Relaxed structures from a DFT study of MoO2Cl adsorbed on Si-terminated Mo3Si(110)

They can include metastable forms and reference structures, such as a clean host or a free molecule. Learned potentials proposed many of the starting structures, and made any amorphous part.

A slab (ClMo49O2Si24), relaxed in rev-vdW-DF2 with the first 32 atoms held:
76
Lattice="11.9807 0 0 -3.9936 11.2955 0 0 0 22.5" pbc="T T F"
Si 5.99 0 6
Si 9.984 1.412 6
Si 1.997 2.824 6
Si 5.99 4.236 6
Si -1.997 5.648 6
Si 1.997 7.06 6
Si 5.99 8.472 6
Si -1.997 9.884 6
Mo 0.499 0.706 6.865
Mo 3.494 0.706 6.865
Mo -0.499 3.53 6.865
Mo 8.486 3.53 6.865
Mo 4.493 6.354 6.865
Mo 7.488 6.354 6.865
Mo 0.499 9.178 6.865
Mo 3.494 9.178 6.865
Mo 7.987 0.706 7.729
Mo 5.99 2.118 7.729
Mo 3.994 3.53 7.729
Mo 1.997 4.942 7.729
Mo 0 6.354 7.729
Mo -1.997 7.766 7.729
Mo 7.987 9.178 7.729
Mo 5.99 10.589 7.729
Mo 1.498 2.118 8.594
Mo 10.483 2.118 8.594
Mo 6.489 4.942 8.594
Mo 9.485 4.942 8.594
Mo 2.496 7.766 8.594
Mo 5.491 7.766 8.594
Mo -1.498 10.589 8.594
Mo 1.498 10.589 8.594
Si 0.001 0.012 9.437
Si 3.991 1.399 9.442
Si 7.995 2.835 9.441
Si -0.008 4.231 9.434
Si 7.98 7.045 9.437
Si 0.015 8.482 9.444
Si 3.989 9.899 9.43
Si 4.01 5.648 9.455
Mo 9.41 0.626 10.333
Mo 6.553 0.79 10.325
Mo 5.418 3.468 10.331
Mo 2.55 3.591 10.302
Mo -1.434 6.44 10.311
Mo -2.541 9.089 10.307
Mo 6.543 9.26 10.317
Mo 1.474 6.271 10.352
Mo 4.002 7.806 11.068
Mo 1.994 0.706 11.159
Mo -0.014 2.104 11.159
Mo 9.98 3.519 11.161
Mo 7.996 4.943 11.159
Mo 6.002 6.372 11.16
Mo 2.003 9.186 11.159
Mo -0.003 10.587 11.167
Mo 0.419 4.83 12.037
Mo 4.425 2.076 12.106
Mo 7.528 2.206 12.118
Mo 8.485 7.705 12.092
Mo -0.451 7.815 12.131
Mo 7.551 10.681 12.068
Mo 3.555 5.072 12.156
Mo 4.392 10.474 12.155
Si 6.012 0.094 12.689
Si 9.91 1.323 12.704
Si 2.028 2.9 12.691
Si 5.935 4.204 12.705
Si -1.948 5.705 12.688
Si 6.13 8.586 12.706
Si -2.037 9.823 12.686
Si 1.901 7.081 12.755
O 2.967 6.31 13.863
Mo 4.955 6.781 13.878
Cl 4.144 9.02 14.7
O 6.027 6.087 14.993

A slab (ClMo49O2Si24), relaxed in rev-vdW-DF2 with the first 32 atoms held:
76
Lattice="11.9807 0 0 -3.9936 11.2955 0 0 0 22.5" pbc="T T F"
Si 5.99 0 6
Si 9.984 1.412 6
Si 1.997 2.824 6
Si 5.99 4.236 6
Si -1.997 5.648 6
Si 1.997 7.06 6
Si 5.99 8.472 6
Si -1.997 9.884 6
Mo 0.499 0.706 6.865
Mo 3.494 0.706 6.865
Mo -0.499 3.53 6.865
Mo 8.486 3.53 6.865
Mo 4.493 6.354 6.865
Mo 7.488 6.354 6.865
Mo 0.499 9.178 6.865
Mo 3.494 9.178 6.865
Mo 7.987 0.706 7.729
Mo 5.99 2.118 7.729
Mo 3.994 3.53 7.729
Mo 1.997 4.942 7.729
Mo 0 6.354 7.729
Mo -1.997 7.766 7.729
Mo 7.987 9.178 7.729
Mo 5.99 10.589 7.729
Mo 1.498 2.118 8.594
Mo 10.483 2.118 8.594
Mo 6.489 4.942 8.594
Mo 9.485 4.942 8.594
Mo 2.496 7.766 8.594
Mo 5.491 7.766 8.594
Mo -1.498 10.589 8.594
Mo 1.498 10.589 8.594
Si 0.002 0.002 9.442
Si 3.996 1.4 9.449
Si 7.997 2.835 9.433
Si -0.01 4.235 9.432
Si 4.005 5.659 9.448
Si 7.987 7.053 9.427
Si 3.981 9.878 9.437
Si 0.018 8.486 9.45
Mo 9.418 0.628 10.319
Mo 6.544 0.797 10.314
Mo 5.432 3.484 10.345
Mo 2.546 3.575 10.275
Mo -1.436 6.448 10.311
Mo -2.543 9.092 10.319
Mo 6.548 9.247 10.345
Mo 1.467 6.276 10.355
Mo 7.994 4.947 11.14
Mo 6.023 6.355 11.12
Mo 4.017 7.798 11.13
Mo 1.994 0.699 11.167
Mo -0.01 2.102 11.155
Mo 9.98 3.522 11.153
Mo 2.012 9.191 11.185
Mo -0.001 10.588 11.172
Mo 0.412 4.83 12.033
Mo 4.453 2.116 12.109
Mo 7.521 2.213 12.096
Mo 3.543 5.056 12.077
Mo 8.459 7.703 12.095
Mo -0.454 7.81 12.142
Mo 4.446 10.553 12.104
Mo 7.537 10.664 12.094
Si 6.024 0.101 12.689
Si 9.927 1.354 12.693
Si 2.04 2.911 12.684
Si -1.96 5.709 12.685
Si -2.04 9.817 12.698
Si 5.995 4.229 12.845
Si 1.916 7.055 12.764
Si 6.042 8.555 12.76
O 3.001 6.266 13.846
Mo 5.002 6.554 13.79
O 6.119 5.145 14.319
Cl 4.664 8.013 15.605

A slab (ClMo49O2Si24), relaxed in rev-vdW-DF2 with the first 32 atoms held:
76
Lattice="11.9807 0 0 -3.9936 11.2955 0 0 0 22.5" pbc="T T F"
Si 5.99 0 6
Si 9.984 1.412 6
Si 1.997 2.824 6
Si 5.99 4.236 6
Si -1.997 5.648 6
Si 1.997 7.06 6
Si 5.99 8.472 6
Si -1.997 9.884 6
Mo 0.499 0.706 6.865
Mo 3.494 0.706 6.865
Mo -0.499 3.53 6.865
Mo 8.486 3.53 6.865
Mo 4.493 6.354 6.865
Mo 7.488 6.354 6.865
Mo 0.499 9.178 6.865
Mo 3.494 9.178 6.865
Mo 7.987 0.706 7.729
Mo 5.99 2.118 7.729
Mo 3.994 3.53 7.729
Mo 1.997 4.942 7.729
Mo 0 6.354 7.729
Mo -1.997 7.766 7.729
Mo 7.987 9.178 7.729
Mo 5.99 10.589 7.729
Mo 1.498 2.118 8.594
Mo 10.483 2.118 8.594
Mo 6.489 4.942 8.594
Mo 9.485 4.942 8.594
Mo 2.496 7.766 8.594
Mo 5.491 7.766 8.594
Mo -1.498 10.589 8.594
Mo 1.498 10.589 8.594
Si 0.001 0.009 9.42
Si 3.982 1.41 9.438
Si 7.993 2.838 9.444
Si 0.004 4.212 9.446
Si 3.991 5.647 9.435
Si 7.979 7.05 9.427
Si 0.013 8.483 9.439
Si 3.985 9.872 9.435
Mo 9.42 0.622 10.322
Mo 6.525 0.801 10.311
Mo 5.422 3.475 10.337
Mo 1.46 6.258 10.315
Mo -1.437 6.436 10.311
Mo -2.555 9.085 10.315
Mo 6.549 9.261 10.316
Mo 2.576 3.608 10.379
Mo 1.977 0.672 11.113
Mo 8.007 4.962 11.145
Mo 6.001 6.367 11.147
Mo -0.022 2.089 11.16
Mo 9.987 3.529 11.168
Mo 3.994 7.768 11.162
Mo 2 9.188 11.153
Mo -0.009 10.584 11.162
Mo 7.558 2.171 12.088
Mo 0.447 4.862 12.1
Mo 8.447 7.712 12.106
Mo -0.472 7.824 12.11
Mo 4.432 10.514 12.099
Mo 7.524 10.647 12.112
Mo 4.446 2.036 12.167
Mo 3.64 5.157 12.224
Si 6.027 0.058 12.695
Si 9.929 1.334 12.7
Si 1.906 2.829 12.693
Si 6.084 4.199 12.697
Si -1.943 5.714 12.69
Si 1.911 7.038 12.674
Si 6.035 8.539 12.688
Si -2.046 9.834 12.687
O 3.102 2.32 13.882
O 3.539 5.042 14.282
Mo 4.519 3.551 14.456
Cl 5.93 3.191 16.209

A slab (ClMo49O2Si24, net moment 0.6 μB), relaxed in rev-vdW-DF2 with the first 32 atoms held:
76
Lattice="11.9807 0 0 -3.9936 11.2955 0 0 0 22.5" pbc="T T F"
Si 5.99 0 6
Si 9.984 1.412 6
Si 1.997 2.824 6
Si 5.99 4.236 6
Si -1.997 5.648 6
Si 1.997 7.06 6
Si 5.99 8.472 6
Si -1.997 9.884 6
Mo 0.499 0.706 6.865
Mo 3.494 0.706 6.865
Mo -0.499 3.53 6.865
Mo 8.486 3.53 6.865
Mo 4.493 6.354 6.865
Mo 7.488 6.354 6.865
Mo 0.499 9.178 6.865
Mo 3.494 9.178 6.865
Mo 7.987 0.706 7.729
Mo 5.99 2.118 7.729
Mo 3.994 3.53 7.729
Mo 1.997 4.942 7.729
Mo 0 6.354 7.729
Mo -1.997 7.766 7.729
Mo 7.987 9.178 7.729
Mo 5.99 10.589 7.729
Mo 1.498 2.118 8.594
Mo 10.483 2.118 8.594
Mo 6.489 4.942 8.594
Mo 9.485 4.942 8.594
Mo 2.496 7.766 8.594
Mo 5.491 7.766 8.594
Mo -1.498 10.589 8.594
Mo 1.498 10.589 8.594
Si 3.984 1.4 9.438
Si 7.997 2.835 9.447
Si -0.004 4.225 9.424
Si 4.007 5.648 9.422
Si 7.962 7.055 9.45
Si 0.006 8.485 9.435
Si 3.997 9.879 9.436
Si 7.982 11.292 9.441
Mo 9.44 0.635 10.339
Mo 6.559 0.777 10.313
Mo 5.436 3.443 10.323
Mo 2.558 3.613 10.318
Mo 1.43 6.263 10.312
Mo -1.442 6.44 10.311
Mo -2.571 9.104 10.311
Mo 6.535 9.277 10.379
Mo 0.018 2.136 11.148
Mo 10.001 3.557 11.137
Mo 3.966 7.725 11.104
Mo 1.998 0.705 11.16
Mo 7.985 4.941 11.168
Mo 5.975 6.334 11.175
Mo 1.992 9.162 11.151
Mo 0.003 10.591 11.155
Mo 4.447 2.04 12.104
Mo 7.53 2.168 12.108
Mo 0.463 4.885 12.104
Mo 3.543 4.999 12.11
Mo 8.433 7.688 12.104
Mo -0.453 7.809 12.108
Mo 4.381 10.474 12.125
Mo 7.628 10.772 12.187
Si 6.021 0.051 12.695
Si 9.969 1.483 12.697
Si 2.048 2.886 12.69
Si 5.95 4.15 12.701
Si -1.953 5.713 12.688
Si 1.965 6.997 12.684
Si 6.044 8.435 12.724
Si -2.006 9.789 12.669
O 5.11 9.342 13.855
Mo 5.309 11.246 14.514
Cl 7.642 10.776 14.799
O 8.273 0.679 15.644

A slab (ClMo49O2Si24), relaxed in rev-vdW-DF2 with the first 32 atoms held:
76
Lattice="11.9807 0 0 -3.9936 11.2955 0 0 0 22.5" pbc="T T F"
Si 5.99 0 6
Si 9.984 1.412 6
Si 1.997 2.824 6
Si 5.99 4.236 6
Si -1.997 5.648 6
Si 1.997 7.06 6
Si 5.99 8.472 6
Si -1.997 9.884 6
Mo 0.499 0.706 6.865
Mo 3.494 0.706 6.865
Mo -0.499 3.53 6.865
Mo 8.486 3.53 6.865
Mo 4.493 6.354 6.865
Mo 7.488 6.354 6.865
Mo 0.499 9.178 6.865
Mo 3.494 9.178 6.865
Mo 7.987 0.706 7.729
Mo 5.99 2.118 7.729
Mo 3.994 3.53 7.729
Mo 1.997 4.942 7.729
Mo 0 6.354 7.729
Mo -1.997 7.766 7.729
Mo 7.987 9.178 7.729
Mo 5.99 10.589 7.729
Mo 1.498 2.118 8.594
Mo 10.483 2.118 8.594
Mo 6.489 4.942 8.594
Mo 9.485 4.942 8.594
Mo 2.496 7.766 8.594
Mo 5.491 7.766 8.594
Mo -1.498 10.589 8.594
Mo 1.498 10.589 8.594
Si 0.012 0.011 9.436
Si 3.98 1.399 9.44
Si 7.997 2.829 9.421
Si -0.007 4.244 9.45
Si 3.986 5.666 9.442
Si 7.992 7.041 9.437
Si 0.009 8.477 9.447
Si 3.992 9.883 9.417
Mo 9.426 0.624 10.315
Mo 6.546 0.793 10.315
Mo 5.416 3.443 10.311
Mo 2.515 3.632 10.314
Mo -2.528 9.075 10.31
Mo 6.551 9.269 10.311
Mo 1.403 6.293 10.361
Mo -1.391 6.431 10.351
Mo 7.959 4.914 11.121
Mo 4.03 7.802 11.123
Mo 2.014 9.216 11.132
Mo 1.99 0.704 11.151
Mo -0.003 2.115 11.168
Mo 9.985 3.524 11.159
Mo 5.99 6.355 11.151
Mo -0.006 10.58 11.173
Mo 4.448 2.052 12.105
Mo 7.526 2.177 12.102
Mo 3.569 5.005 12.066
Mo 8.424 7.686 12.075
Mo 4.449 10.528 12.104
Mo 7.524 10.651 12.11
Mo 0.361 4.767 12.326
Mo -0.393 7.9 12.317
Si 9.891 5.684 12.64
Si 2.119 7.072 12.63
Si 6.034 0.069 12.69
Si 9.932 1.349 12.689
Si 2.069 2.856 12.684
Si 5.944 4.166 12.686
Si 6.039 8.541 12.687
Si -2.074 9.84 12.678
O 0.247 4.854 14.354
O -0.571 7.68 14.357
Mo 0.837 6.564 14.548
Cl 2.423 7.006 16.131
